Relaxed structures: F-43m NdPdBi(110) on Fd-3m Si(110)

2 cells of NdPdBi(110) on 3 of Si(110), with [001] along [1-1-2]; the film is strained by −2.1% and −2.1% in the plane and +2.2% along its normal. The learned potential PET-MAD placed the film on the substrate, for up to three pairs of terminations. DFT then relaxed up to 6 Å on each side of the interface, with the rest of the substrate held and the rest of the film rigid, and the same atoms of each slab alone.

The interface (20 Bi, 6 H, 20 Nd, 20 Pd and 72 Si atoms), relaxed in r2SCAN+rVV10:
138
Lattice="3.8403 5.431 0 -7.6806 5.431 0 0 0 60.48" pbc="T T F"
H 0.008 2.223 6.719
H -5.749 4.58 6.719
H -1.909 4.58 6.719
H 1.932 4.58 6.719
H -3.832 7.654 6.719
H 0.008 7.654 6.719
Si 0.008 1.355 7.935
Si -5.753 5.451 7.934
Si -1.913 5.451 7.934
Si 1.927 5.451 7.934
Si -3.832 6.786 7.935
Si 0.008 6.786 7.935
Si -3.835 2.723 9.835
Si 0.006 2.723 9.835
Si -5.754 4.077 9.834
Si -1.914 4.077 9.834
Si 1.927 4.077 9.834
Si -3.835 8.154 9.835
Si 0.004 1.359 11.747
Si -5.758 5.435 11.749
Si -1.918 5.435 11.749
Si 1.922 5.435 11.749
Si -3.836 6.79 11.747
Si 0.004 6.79 11.747
Si -3.84 2.716 13.662
Si 0 2.716 13.662
Si -5.76 4.073 13.662
Si -1.92 4.073 13.662
Si 1.92 4.073 13.662
Si -3.84 8.146 13.662
Si 0 1.358 15.582
Si -5.76 5.431 15.582
Si -1.92 5.431 15.582
Si 1.92 5.431 15.582
Si -3.84 6.789 15.582
Si 0 6.789 15.582
Si -3.84 2.716 17.502
Si 0 2.716 17.502
Si -5.76 4.073 17.502
Si -1.92 4.073 17.502
Si 1.92 4.073 17.502
Si -3.84 8.146 17.502
Si 0 1.358 19.422
Si -5.76 5.431 19.422
Si -1.92 5.431 19.422
Si 1.92 5.431 19.422
Si -3.84 6.789 19.422
Si 0 6.789 19.422
Si -3.84 2.716 21.343
Si 0 2.716 21.343
Si -5.76 4.073 21.343
Si -1.92 4.073 21.343
Si 1.92 4.073 21.343
Si -3.84 8.146 21.343
Si 0 1.358 23.263
Si -5.76 5.431 23.263
Si -1.92 5.431 23.263
Si 1.92 5.431 23.263
Si -3.84 6.789 23.263
Si 0 6.789 23.263
Si -3.841 2.724 25.19
Si 0.004 2.731 25.161
Si -5.756 4.076 25.2
Si -1.917 4.076 25.177
Si 1.918 4.087 25.197
Si -3.841 8.151 25.2
Si 0.05 1.287 26.991
Si -5.719 5.395 27.15
Si -1.942 5.462 27.075
Si 1.915 5.484 27.121
Si -3.841 6.811 27.137
Si -0.019 6.823 27.144
Si -0.031 2.601 28.898
Si 1.915 3.932 28.858
Si -1.824 4.009 28.886
Si -3.971 2.851 29.007
Si -3.782 8.104 29.112
Si -5.828 4.302 29.254
Pd -0.089 4.346 30.703
Nd -6.647 6.775 31.288
Nd -3.147 4.47 31.438
Bi -0.899 6.947 31.361
Pd -3.808 7.225 31.361
Bi 2.621 4.429 31.54
Bi -1.091 3.006 33.803
Pd -0.084 0.333 33.92
Pd -3.966 2.971 33.861
Nd 0.788 5.629 33.872
Bi -4.876 5.747 33.906
Nd -2.981 8.441 33.859
Nd 0.834 1.627 36.315
Nd -3.006 4.342 36.315
Pd -0.11 4.362 36.317
Bi 2.773 4.369 36.315
Pd -3.95 7.077 36.317
Bi -1.067 7.085 36.315
Pd -0.11 0.289 38.772
Pd -3.95 3.004 38.772
Bi -1.067 3.012 38.77
Bi -4.907 5.727 38.77
Nd 0.834 5.7 38.77
Nd -3.006 8.416 38.77
Nd 0.834 1.627 41.224
Nd -3.006 4.342 41.224
Pd -0.11 4.362 41.227
Bi 2.773 4.369 41.225
Pd -3.95 7.077 41.227
Bi -1.067 7.085 41.225
Pd -0.11 0.289 43.682
Pd -3.95 3.004 43.682
Bi -1.067 3.012 43.68
Bi -4.907 5.727 43.68
Nd 0.834 5.7 43.679
Nd -3.006 8.416 43.679
Nd 0.834 1.627 46.134
Nd -3.006 4.342 46.134
Pd -0.11 4.362 46.137
Bi 2.773 4.369 46.135
Pd -3.95 7.077 46.137
Bi -1.067 7.085 46.135
Pd -0.11 0.289 48.592
Pd -3.95 3.004 48.592
Bi -1.067 3.012 48.59
Bi -4.907 5.727 48.59
Nd 0.834 5.7 48.589
Nd -3.006 8.416 48.589
Nd 0.833 1.623 51.102
Nd -3.007 4.338 51.102
Bi 2.757 4.345 51.056
Pd -0.101 4.373 51.094
Pd -3.941 7.088 51.094
Bi -1.083 7.06 51.056
Pd -0.095 0.295 53.342
Pd -3.936 3.011 53.342
Bi -1.051 3.022 53.641
Bi -4.891 5.738 53.641
Nd 0.838 5.705 53.557
Nd -3.002 8.421 53.557

The strained slab of F-43m NdPdBi(110) alone (20 Bi, 20 Nd and 20 Pd atoms), relaxed in r2SCAN+rVV10:
60
Lattice="3.8403 5.431 0 -7.6806 5.431 0 0 0 35.84" pbc="T T F"
Bi 2.814 4.479 6.741
Bi -1.026 7.195 6.741
Nd 0.866 1.725 6.954
Nd -2.974 4.441 6.954
Pd -0.084 4.456 7.085
Pd -3.924 7.171 7.085
Pd -0.078 0.392 9.322
Pd -3.918 3.107 9.322
Bi -1.071 3.06 9.349
Bi -4.911 5.776 9.349
Nd 0.844 5.768 9.32
Nd -2.996 8.484 9.32
Nd 0.849 1.702 11.783
Nd -2.991 4.418 11.783
Pd -0.095 4.438 11.785
Bi 2.788 4.445 11.783
Pd -3.935 7.153 11.785
Bi -1.052 7.16 11.783
Pd -0.095 0.364 14.24
Pd -3.935 3.08 14.24
Bi -1.052 3.087 14.238
Bi -4.892 5.803 14.238
Nd 0.849 5.776 14.238
Nd -2.991 8.491 14.238
Nd 0.849 1.702 16.692
Nd -2.991 4.418 16.692
Pd -0.095 4.438 16.695
Bi 2.788 4.445 16.693
Pd -3.935 7.153 16.695
Bi -1.052 7.16 16.693
Bi -1.052 3.087 19.148
Bi -4.892 5.803 19.148
Nd 0.849 5.776 19.147
Nd -2.991 8.491 19.147
Pd -0.095 0.364 19.15
Pd -3.935 3.08 19.15
Nd 0.849 1.702 21.602
Nd -2.991 4.418 21.602
Pd -0.095 4.438 21.605
Bi 2.788 4.445 21.603
Pd -3.935 7.153 21.605
Bi -1.052 7.16 21.603
Pd -0.095 0.364 24.06
Pd -3.935 3.08 24.06
Bi -1.052 3.087 24.058
Bi -4.892 5.803 24.058
Nd 0.849 5.776 24.057
Nd -2.991 8.491 24.057
Bi 2.772 4.42 26.524
Bi -1.068 7.136 26.524
Nd 0.848 1.698 26.57
Nd -2.992 4.414 26.57
Pd -0.086 4.448 26.562
Pd -3.926 7.164 26.562
Pd -0.08 0.371 28.81
Pd -3.921 3.086 28.81
Nd 0.853 5.781 29.025
Nd -2.987 8.496 29.025
Bi -1.036 3.098 29.109
Bi -4.876 5.813 29.109
